Relaxed structures: Fd-3m LaRh2(110) on Fm-3m MgO(100)

2 cells of LaRh2(110) on 9 of MgO(100), with [1-12] along [011]; the film is strained by +0.8% and −5.0% in the plane and +2.7% along its normal. The learned potential PET-MAD placed the film on the substrate, for up to three pairs of terminations. DFT then relaxed up to 6 Å on each side of the interface, with the rest of the substrate held and the rest of the film rigid, and the same atoms of each slab alone.

The strained slab of Fd-3m LaRh2(110) alone (20 La and 40 Rh atoms), relaxed in r2SCAN+rVV10:
60
Lattice="-8.8772 0 0 -2.9591 -8.8772 0 0 0 25.6" pbc="T T F"
Rh -5.361 -5.266 6.671
Rh -9.427 -5.107 6.665
Rh -8.32 -0.829 6.672
Rh -3.507 -0.664 6.666
La -4.287 -7.868 7.39
La -7.538 -6.946 7.364
La -7.247 -3.431 7.396
La -1.617 -2.506 7.373
Rh -2.954 -5.191 7.82
Rh -5.912 -0.752 7.82
Rh -10.344 -7.404 7.942
Rh -4.424 -2.965 7.942
Rh -9.608 -5.172 9.252
Rh -5.17 -5.193 9.257
Rh -8.129 -0.754 9.258
Rh -3.69 -0.732 9.253
La -8.809 -7.931 10.505
Rh -5.906 -7.402 10.52
La -3.006 -6.872 10.51
Rh -7.389 -5.186 10.484
La -2.892 -3.494 10.507
Rh -8.865 -2.964 10.52
La -5.964 -2.433 10.511
Rh -1.471 -0.748 10.484
Rh -9.608 -5.183 11.945
Rh -5.17 -5.186 11.949
Rh -8.129 -0.747 11.949
Rh -3.69 -0.744 11.945
La -4.398 -7.973 13.334
Rh -10.343 -7.401 13.332
La -7.416 -6.835 13.332
Rh -2.95 -5.187 13.33
La -7.357 -3.534 13.334
Rh -4.424 -2.962 13.332
La -1.498 -2.397 13.332
Rh -5.909 -0.748 13.33
Rh -9.574 -5.176 14.718
Rh -5.202 -5.191 14.716
Rh -8.161 -0.752 14.716
Rh -3.656 -0.738 14.718
La -8.815 -7.965 16.028
La -2.997 -6.844 16.031
La -2.897 -3.527 16.028
La -5.956 -2.406 16.031
Rh -5.895 -7.404 16.161
Rh -7.389 -5.194 16.212
Rh -8.854 -2.966 16.161
Rh -1.471 -0.755 16.212
Rh -9.641 -5.158 17.492
Rh -5.137 -5.207 17.491
Rh -8.096 -0.768 17.491
Rh -3.723 -0.72 17.492
Rh -10.312 -7.416 18.671
Rh -4.394 -2.977 18.671
Rh -2.954 -5.22 18.82
Rh -5.913 -0.781 18.82
La -4.162 -7.823 18.94
La -7.629 -6.99 18.927
La -7.121 -3.384 18.94
La -1.711 -2.551 18.927

The interface (20 La, 81 Mg, 81 O and 40 Rh atoms), relaxed in r2SCAN+rVV10:
222
Lattice="-8.8772 0 0 -2.9591 -8.8772 0 0 0 46.08" pbc="T T F"
O -10.359 -7.398 7.036
O -7.4 -7.398 7.036
O -4.441 -7.398 7.036
O -7.4 -4.439 7.036
O -4.441 -4.439 7.036
O -1.482 -4.439 7.036
O -7.4 -1.48 7.036
O -4.441 -1.48 7.036
O -1.482 -1.48 7.036
Mg -8.88 -5.918 7.052
Mg -5.921 -5.918 7.052
Mg -2.962 -5.918 7.052
Mg -8.88 -2.959 7.052
Mg -5.921 -2.959 7.052
Mg -2.962 -2.959 7.052
Mg -5.921 0 7.052
Mg -2.962 0 7.052
Mg -0.003 0 7.052
Mg -10.359 -7.398 9.14
Mg -7.4 -7.398 9.14
Mg -4.441 -7.398 9.14
Mg -7.4 -4.439 9.14
Mg -4.441 -4.439 9.14
Mg -1.482 -4.439 9.14
Mg -7.4 -1.48 9.14
Mg -4.441 -1.48 9.14
Mg -1.482 -1.48 9.14
O -8.88 -5.919 9.159
O -5.921 -5.919 9.159
O -2.962 -5.919 9.159
O -8.88 -2.96 9.159
O -5.921 -2.96 9.159
O -2.962 -2.96 9.159
O -5.921 -0.001 9.159
O -2.962 -0.001 9.159
O -0.003 -0.001 9.159
Mg -8.879 -5.918 11.235
Mg -5.92 -5.918 11.235
Mg -2.961 -5.918 11.235
Mg -8.879 -2.959 11.235
Mg -5.92 -2.959 11.235
Mg -2.961 -2.959 11.235
Mg -5.92 0 11.235
Mg -2.961 0 11.235
Mg -0.002 0 11.235
O -10.358 -7.398 11.252
O -7.4 -7.398 11.252
O -4.44 -7.398 11.252
O -7.4 -4.439 11.252
O -4.44 -4.439 11.252
O -1.481 -4.439 11.252
O -7.4 -1.48 11.252
O -4.44 -1.48 11.252
O -1.481 -1.48 11.252
Mg -10.357 -7.398 13.335
Mg -7.398 -7.398 13.335
Mg -4.439 -7.398 13.335
O -8.877 -5.918 13.335
O -5.918 -5.918 13.335
O -2.959 -5.918 13.335
Mg -7.398 -4.439 13.335
Mg -4.439 -4.439 13.335
Mg -1.48 -4.439 13.335
O -8.877 -2.959 13.335
O -5.918 -2.959 13.335
O -2.959 -2.959 13.335
Mg -7.398 -1.48 13.335
Mg -4.439 -1.48 13.335
Mg -1.48 -1.48 13.335
O -5.918 0 13.335
O -2.959 0 13.335
O 0 0 13.335
O -10.357 -7.398 15.427
O -7.398 -7.398 15.427
O -4.439 -7.398 15.427
Mg -8.877 -5.918 15.427
Mg -5.918 -5.918 15.427
Mg -2.959 -5.918 15.427
O -7.398 -4.439 15.427
O -4.439 -4.439 15.427
O -1.48 -4.439 15.427
Mg -8.877 -2.959 15.427
Mg -5.918 -2.959 15.427
Mg -2.959 -2.959 15.427
O -7.398 -1.48 15.427
O -4.439 -1.48 15.427
O -1.48 -1.48 15.427
Mg -5.918 0 15.427
Mg -2.959 0 15.427
Mg 0 0 15.427
Mg -10.357 -7.398 17.519
Mg -7.398 -7.398 17.519
Mg -4.439 -7.398 17.519
O -8.877 -5.918 17.519
O -5.918 -5.918 17.519
O -2.959 -5.918 17.519
Mg -7.398 -4.439 17.519
Mg -4.439 -4.439 17.519
Mg -1.48 -4.439 17.519
O -8.877 -2.959 17.519
O -5.918 -2.959 17.519
O -2.959 -2.959 17.519
Mg -7.398 -1.48 17.519
Mg -4.439 -1.48 17.519
Mg -1.48 -1.48 17.519
O -5.918 0 17.519
O -2.959 0 17.519
O 0 0 17.519
O -10.356 -7.401 19.62
O -7.402 -7.402 19.616
O -4.439 -7.401 19.62
Mg -8.88 -5.918 19.616
Mg -5.919 -5.916 19.619
Mg -2.961 -5.918 19.618
O -7.397 -4.435 19.62
O -4.443 -4.436 19.619
O -1.48 -4.434 19.614
Mg -8.874 -2.954 19.621
Mg -5.919 -2.957 19.623
Mg -2.963 -2.958 19.619
O -7.395 -1.48 19.624
O -4.442 -1.481 19.622
O -1.481 -1.479 19.622
Mg -8.875 -0.001 19.625
Mg -5.922 -0.006 19.62
Mg -2.959 -0.005 19.621
O -11.819 -8.875 21.735
Mg -10.363 -7.401 21.724
Mg -7.391 -7.395 21.693
Mg -4.449 -7.399 21.719
O -8.89 -5.926 21.703
O -5.921 -5.914 21.709
O -2.958 -5.907 21.7
Mg -4.454 -4.452 21.723
Mg -10.343 -4.422 21.697
Mg -7.406 -4.431 21.724
O -2.98 -2.968 21.719
O -8.869 -2.947 21.723
Mg -7.415 -1.488 21.742
Mg -4.432 -1.482 21.73
Mg -1.465 -1.475 21.73
O -5.924 -0.022 21.739
O -2.975 -0.007 21.722
O -5.908 -2.944 21.756
O -7.418 -7.408 23.743
Mg -2.952 -5.94 23.749
Mg -8.88 -8.867 23.787
O -4.435 -7.358 23.773
Mg -8.857 -5.88 23.789
O -7.402 -4.441 23.754
O -1.495 -4.449 23.771
Mg -2.936 -2.954 23.773
O -1.485 -1.469 23.76
Mg -5.858 -8.851 23.87
Mg -3.028 -8.847 23.899
O -10.366 -7.378 23.867
Mg -5.95 -5.931 23.88
O -4.444 -4.477 23.934
Mg -5.931 -3.029 23.852
Mg -8.879 -2.947 23.995
O -4.42 -1.534 23.98
O -7.363 -1.449 24.017
Rh -7.631 -7.712 25.88
Rh -1.774 -4.11 25.962
La -7.116 -1.156 26.647
La -4.052 -5.102 26.778
La -3.687 -1.582 26.79
Rh -5.202 -8.015 26.926
Rh -8.171 -3.642 26.92
La -9.744 -6.576 27.013
Rh -0.833 -1.391 27.038
Rh -6.629 -5.73 27.255
Rh -5.951 -3.426 28.322
Rh -3.044 -8.028 28.359
Rh -7.359 -8.008 28.454
Rh -1.433 -3.566 28.472
Rh -3.697 -3.516 29.624
Rh -9.629 -8.013 29.666
Rh -2.245 -5.778 29.724
Rh -5.152 -1.305 29.731
La -5.113 -6.299 29.789
La -8.19 -5.226 29.784
La -8.087 -1.879 29.764
La -2.23 -0.794 29.773
Rh -5.899 -3.521 31.118
Rh -7.415 -7.997 31.154
Rh -2.942 -7.977 31.151
Rh -1.506 -3.57 31.155
Rh -5.182 -7.993 32.521
La -9.589 -6.34 32.525
Rh -6.657 -5.768 32.523
La -3.731 -5.202 32.523
Rh -8.141 -3.554 32.521
La -3.671 -1.902 32.525
Rh -0.739 -1.33 32.523
La -6.69 -0.764 32.523
Rh -7.431 -8.006 33.86
Rh -2.936 -7.98 33.898
Rh -1.513 -3.568 33.86
Rh -5.895 -3.541 33.898
La -5.114 -6.329 35.255
La -8.21 -5.247 35.304
La -8.073 -1.89 35.255
La -2.291 -0.809 35.304
Rh -9.624 -7.988 35.37
Rh -2.221 -5.77 35.357
Rh -3.706 -3.55 35.37
Rh -5.18 -1.331 35.357
Rh -7.361 -7.979 36.56
Rh -1.443 -3.54 36.56
Rh -2.962 -7.958 36.695
Rh -5.921 -3.52 36.695
Rh -6.687 -5.765 37.876
Rh -0.769 -1.326 37.876
Rh -5.176 -7.987 37.973
Rh -8.135 -3.548 37.973
La -3.973 -5.26 38.235
La -6.932 -0.822 38.235
La -9.47 -6.144 38.39
La -3.552 -1.706 38.39
Rh -7.693 -8.087 39.085
Rh -1.774 -3.648 39.085

The strained slab of Fd-3m LaRh2(110) alone (20 La and 40 Rh atoms), relaxed in r2SCAN+rVV10:
60
Lattice="-8.8772 0 0 -2.9591 -8.8772 0 0 0 26.88" pbc="T T F"
Rh -7.814 -8.026 6.875
Rh -1.915 -3.601 6.884
La -9.551 -6.151 7.65
La -3.604 -1.67 7.594
La -4.033 -5.224 7.774
La -6.977 -0.823 7.79
Rh -5.248 -7.985 7.932
Rh -8.216 -3.559 7.927
Rh -6.732 -5.755 8.137
Rh -0.815 -1.319 8.129
Rh -3.041 -7.92 9.275
Rh -6.004 -3.474 9.273
Rh -7.408 -7.985 9.424
Rh -1.491 -3.541 9.427
Rh -9.678 -7.984 10.559
Rh -2.26 -5.76 10.636
Rh -3.762 -3.544 10.554
Rh -5.221 -1.321 10.637
La -5.172 -6.307 10.73
La -8.232 -5.234 10.706
La -8.137 -1.869 10.736
La -2.319 -0.8 10.7
Rh -7.454 -7.992 12.077
Rh -2.983 -7.963 12.066
Rh -1.54 -3.553 12.079
Rh -5.942 -3.524 12.066
Rh -5.228 -7.984 13.459
La -9.635 -6.332 13.463
Rh -6.703 -5.76 13.461
La -3.776 -5.194 13.461
Rh -8.187 -3.545 13.459
La -3.717 -1.893 13.463
Rh -0.784 -1.321 13.461
La -6.735 -0.755 13.461
Rh -7.477 -7.998 14.798
Rh -2.982 -7.971 14.836
Rh -1.559 -3.559 14.798
Rh -5.941 -3.533 14.836
La -5.16 -6.32 16.193
La -8.255 -5.239 16.242
La -8.119 -1.882 16.193
La -2.337 -0.8 16.242
Rh -9.67 -7.98 16.308
Rh -2.267 -5.761 16.295
Rh -3.751 -3.541 16.308
Rh -5.226 -1.323 16.295
Rh -7.407 -7.97 17.498
Rh -1.489 -3.532 17.498
Rh -3.008 -7.95 17.633
Rh -5.967 -3.511 17.633
Rh -6.733 -5.756 18.814
Rh -0.815 -1.318 18.814
Rh -5.221 -7.978 18.911
Rh -8.181 -3.54 18.911
La -4.018 -5.252 19.173
La -6.978 -0.813 19.173
La -9.516 -6.136 19.328
La -3.598 -1.697 19.328
Rh -7.739 -8.078 20.023
Rh -1.82 -3.64 20.023

The interface (20 La, 81 Mg, 81 O and 40 Rh atoms), relaxed in r2SCAN+rVV10:
222
Lattice="-8.8772 0 0 -2.9591 -8.8772 0 0 0 44.8" pbc="T T F"
O -10.359 -7.398 6.548
O -7.4 -7.398 6.548
O -4.441 -7.398 6.548
O -7.4 -4.439 6.548
O -4.441 -4.439 6.548
O -1.482 -4.439 6.548
O -7.4 -1.48 6.548
O -4.441 -1.48 6.548
O -1.482 -1.48 6.548
Mg -8.88 -5.918 6.563
Mg -5.921 -5.918 6.563
Mg -2.962 -5.918 6.563
Mg -8.88 -2.959 6.563
Mg -5.921 -2.959 6.563
Mg -2.962 -2.959 6.563
Mg -5.921 0 6.563
Mg -2.962 0 6.563
Mg -0.003 0 6.563
Mg -10.359 -7.398 8.652
Mg -7.4 -7.398 8.652
Mg -4.441 -7.398 8.652
O -8.88 -5.919 8.67
O -5.921 -5.919 8.67
O -2.962 -5.919 8.67
Mg -7.4 -4.439 8.652
Mg -4.441 -4.439 8.652
Mg -1.482 -4.439 8.652
O -8.88 -2.96 8.67
O -5.921 -2.96 8.67
O -2.962 -2.96 8.67
Mg -7.4 -1.48 8.652
Mg -4.441 -1.48 8.652
Mg -1.482 -1.48 8.652
O -5.921 -0.001 8.67
O -2.962 -0.001 8.67
O -0.003 -0.001 8.67
Mg -8.879 -5.918 10.746
Mg -5.92 -5.918 10.746
Mg -2.961 -5.918 10.746
Mg -8.879 -2.959 10.746
Mg -5.92 -2.959 10.746
Mg -2.961 -2.959 10.746
Mg -5.92 0 10.746
Mg -2.961 0 10.746
Mg -0.002 0 10.746
O -10.358 -7.398 10.764
O -7.4 -7.398 10.764
O -4.44 -7.398 10.764
O -7.4 -4.439 10.764
O -4.44 -4.439 10.764
O -1.481 -4.439 10.764
O -7.4 -1.48 10.764
O -4.44 -1.48 10.764
O -1.481 -1.48 10.764
Mg -10.357 -7.398 12.846
Mg -7.398 -7.398 12.846
Mg -4.439 -7.398 12.846
O -8.877 -5.918 12.846
O -5.918 -5.918 12.846
O -2.959 -5.918 12.846
Mg -7.398 -4.439 12.846
Mg -4.439 -4.439 12.846
Mg -1.48 -4.439 12.846
O -8.877 -2.959 12.846
O -5.918 -2.959 12.846
O -2.959 -2.959 12.846
Mg -7.398 -1.48 12.846
Mg -4.439 -1.48 12.846
Mg -1.48 -1.48 12.846
O -5.918 0 12.846
O -2.959 0 12.846
O 0 0 12.846
O -10.357 -7.398 14.939
O -7.398 -7.398 14.939
O -4.439 -7.398 14.939
Mg -8.877 -5.918 14.939
Mg -5.918 -5.918 14.939
Mg -2.959 -5.918 14.939
O -7.398 -4.439 14.939
O -4.439 -4.439 14.939
O -1.48 -4.439 14.939
Mg -8.877 -2.959 14.939
Mg -5.918 -2.959 14.939
Mg -2.959 -2.959 14.939
O -7.398 -1.48 14.939
O -4.439 -1.48 14.939
O -1.48 -1.48 14.939
Mg -5.918 0 14.939
Mg -2.959 0 14.939
Mg 0 0 14.939
Mg -10.357 -7.398 17.031
Mg -7.398 -7.398 17.031
Mg -4.439 -7.398 17.031
O -8.877 -5.918 17.031
O -5.918 -5.918 17.031
O -2.959 -5.918 17.031
Mg -7.398 -4.439 17.031
Mg -4.439 -4.439 17.031
Mg -1.48 -4.439 17.031
O -8.877 -2.959 17.031
O -5.918 -2.959 17.031
O -2.959 -2.959 17.031
Mg -7.398 -1.48 17.031
Mg -4.439 -1.48 17.031
Mg -1.48 -1.48 17.031
O -5.918 0 17.031
O -2.959 0 17.031
O 0 0 17.031
O -10.356 -7.403 19.127
O -7.401 -7.403 19.128
O -4.437 -7.403 19.128
Mg -8.878 -5.919 19.127
Mg -5.918 -5.917 19.127
Mg -2.959 -5.918 19.125
O -7.395 -4.433 19.128
O -4.44 -4.433 19.127
O -1.481 -4.434 19.127
Mg -8.875 -2.953 19.133
Mg -5.917 -2.951 19.134
Mg -2.962 -2.957 19.134
O -7.394 -1.478 19.138
O -4.443 -1.481 19.138
O -1.48 -1.479 19.135
Mg -8.875 -0.002 19.135
Mg -5.92 -0.008 19.134
Mg -2.962 -0.006 19.133
Mg -10.348 -7.397 21.215
Mg -7.391 -7.4 21.216
Mg -4.459 -7.402 21.221
O -8.894 -5.937 21.207
O -5.903 -5.899 21.208
O -2.959 -5.918 21.208
Mg -10.338 -4.434 21.22
Mg -7.404 -4.435 21.216
Mg -4.449 -4.44 21.215
O -8.867 -2.943 21.226
Mg -1.48 -1.479 21.239
O -2.971 -0.016 21.226
O -11.807 -8.861 21.255
O -2.989 -2.975 21.254
O -5.898 -2.939 21.271
Mg -7.41 -1.482 21.263
Mg -4.428 -1.477 21.262
O -5.939 -0.019 21.271
O -7.418 -7.407 23.22
Mg -2.96 -5.919 23.228
O -7.379 -4.428 23.22
O -4.424 -7.342 23.263
Mg -8.806 -5.861 23.349
O -10.373 -4.494 23.262
O -1.481 -1.48 23.252
Mg -8.839 -8.812 23.353
Mg -5.876 -8.831 23.444
Mg -3.052 -8.85 23.362
Mg -5.991 -5.973 23.353
Mg -8.92 -3.003 23.447
Mg -5.957 -3.023 23.355
Mg -2.868 -2.988 23.358
O -4.456 -1.531 23.544
O -7.381 -1.429 23.541
O -10.367 -7.371 23.578
O -4.428 -4.464 23.575
Rh -5.898 -8.053 26.143
Rh -8.917 -3.809 26.142
La -4.216 -1.666 26.115
La -7.612 -1.275 26.115
La -10.26 -6.651 26.226
La -4.534 -5.168 26.226
Rh -7.369 -5.902 26.341
Rh -1.449 -1.464 26.251
Rh -8.134 -8.144 27.468
Rh -3.748 -8.066 27.498
Rh -2.19 -3.724 27.491
Rh -6.682 -3.639 27.471
Rh -10.374 -8.134 28.805
Rh -4.442 -3.656 28.802
Rh -5.923 -1.453 28.847
Rh -2.965 -5.892 28.897
La -5.881 -6.428 28.981
La -8.934 -5.353 28.978
La -8.873 -1.99 28.989
La -2.983 -0.916 28.99
Rh -8.137 -8.119 30.23
Rh -6.679 -3.657 30.232
Rh -3.704 -8.106 30.258
Rh -2.235 -3.672 30.254
Rh -5.93 -8.114 31.659
La -10.337 -6.461 31.663
Rh -7.405 -5.889 31.661
La -4.478 -5.323 31.661
Rh -8.889 -3.675 31.659
La -4.419 -2.023 31.663
Rh -1.487 -1.451 31.661
La -7.438 -0.885 31.661
Rh -8.149 -8.11 33.042
Rh -3.712 -8.112 33.047
Rh -6.671 -3.674 33.047
Rh -2.231 -3.671 33.042
Rh -10.37 -8.116 34.461
La -5.851 -6.423 34.488
Rh -2.965 -5.891 34.488
La -8.97 -5.357 34.49
Rh -4.451 -3.677 34.461
La -8.81 -1.984 34.488
Rh -5.924 -1.452 34.488
La -3.052 -0.918 34.49
Rh -8.184 -8.122 35.782
Rh -3.678 -8.095 35.78
Rh -6.637 -3.656 35.78
Rh -2.266 -3.684 35.782
Rh -5.934 -8.118 37.094
Rh -7.406 -5.891 37.069
Rh -8.893 -3.679 37.094
Rh -1.488 -1.452 37.069
La -10.21 -6.34 37.654
La -4.619 -5.438 37.659
La -4.291 -1.901 37.654
La -7.578 -1 37.659
Rh -8.288 -8.163 38.331
Rh -3.581 -8.043 38.331
Rh -2.37 -3.724 38.331
Rh -6.54 -3.605 38.331

The strained slab of Fd-3m LaRh2(110) alone (20 La and 40 Rh atoms), relaxed in r2SCAN+rVV10:
60
Lattice="-8.8772 0 0 -2.9591 -8.8772 0 0 0 25.6" pbc="T T F"
La -9.94 -6.461 6.691
La -4.527 -5.64 6.75
La -4.018 -2.021 6.688
Rh -5.938 -8.545 6.774
Rh -8.897 -4.107 6.774
La -7.483 -1.204 6.751
Rh -7.006 -6.041 6.934
Rh -1.088 -1.603 6.934
Rh -8.088 -8.174 8.135
Rh -3.742 -8.079 8.111
Rh -2.17 -3.736 8.135
Rh -6.701 -3.64 8.111
Rh -10.375 -8.114 9.358
Rh -4.457 -3.675 9.357
Rh -2.958 -5.891 9.464
Rh -5.917 -1.452 9.464
La -5.894 -6.433 9.627
La -8.923 -5.35 9.609
La -8.853 -1.994 9.627
La -3.006 -0.912 9.608
Rh -8.186 -8.113 10.879
Rh -3.694 -8.079 10.878
Rh -2.268 -3.674 10.879
Rh -6.653 -3.641 10.878
Rh -5.937 -8.107 12.281
La -10.344 -6.455 12.284
Rh -7.412 -5.883 12.282
La -4.486 -5.317 12.283
Rh -8.896 -3.668 12.281
La -4.426 -2.016 12.284
Rh -1.494 -1.444 12.282
La -7.445 -0.878 12.283
Rh -8.156 -8.103 13.664
Rh -3.719 -8.106 13.668
Rh -6.678 -3.667 13.668
Rh -2.238 -3.665 13.664
Rh -10.377 -8.109 15.082
La -5.858 -6.416 15.11
Rh -2.972 -5.884 15.109
La -8.977 -5.35 15.111
Rh -4.458 -3.671 15.082
La -8.817 -1.978 15.11
Rh -5.931 -1.445 15.109
La -3.059 -0.912 15.111
Rh -8.191 -8.116 16.403
Rh -3.685 -8.088 16.401
Rh -2.273 -3.677 16.403
Rh -6.644 -3.65 16.401
Rh -5.941 -8.111 17.715
Rh -7.413 -5.885 17.69
Rh -8.9 -3.673 17.715
Rh -1.495 -1.446 17.69
La -10.217 -6.333 18.275
La -4.626 -5.432 18.281
La -4.298 -1.895 18.275
La -7.585 -0.993 18.281
Rh -8.295 -8.156 18.952
Rh -3.588 -8.037 18.952
Rh -2.377 -3.718 18.952
Rh -6.548 -3.598 18.952
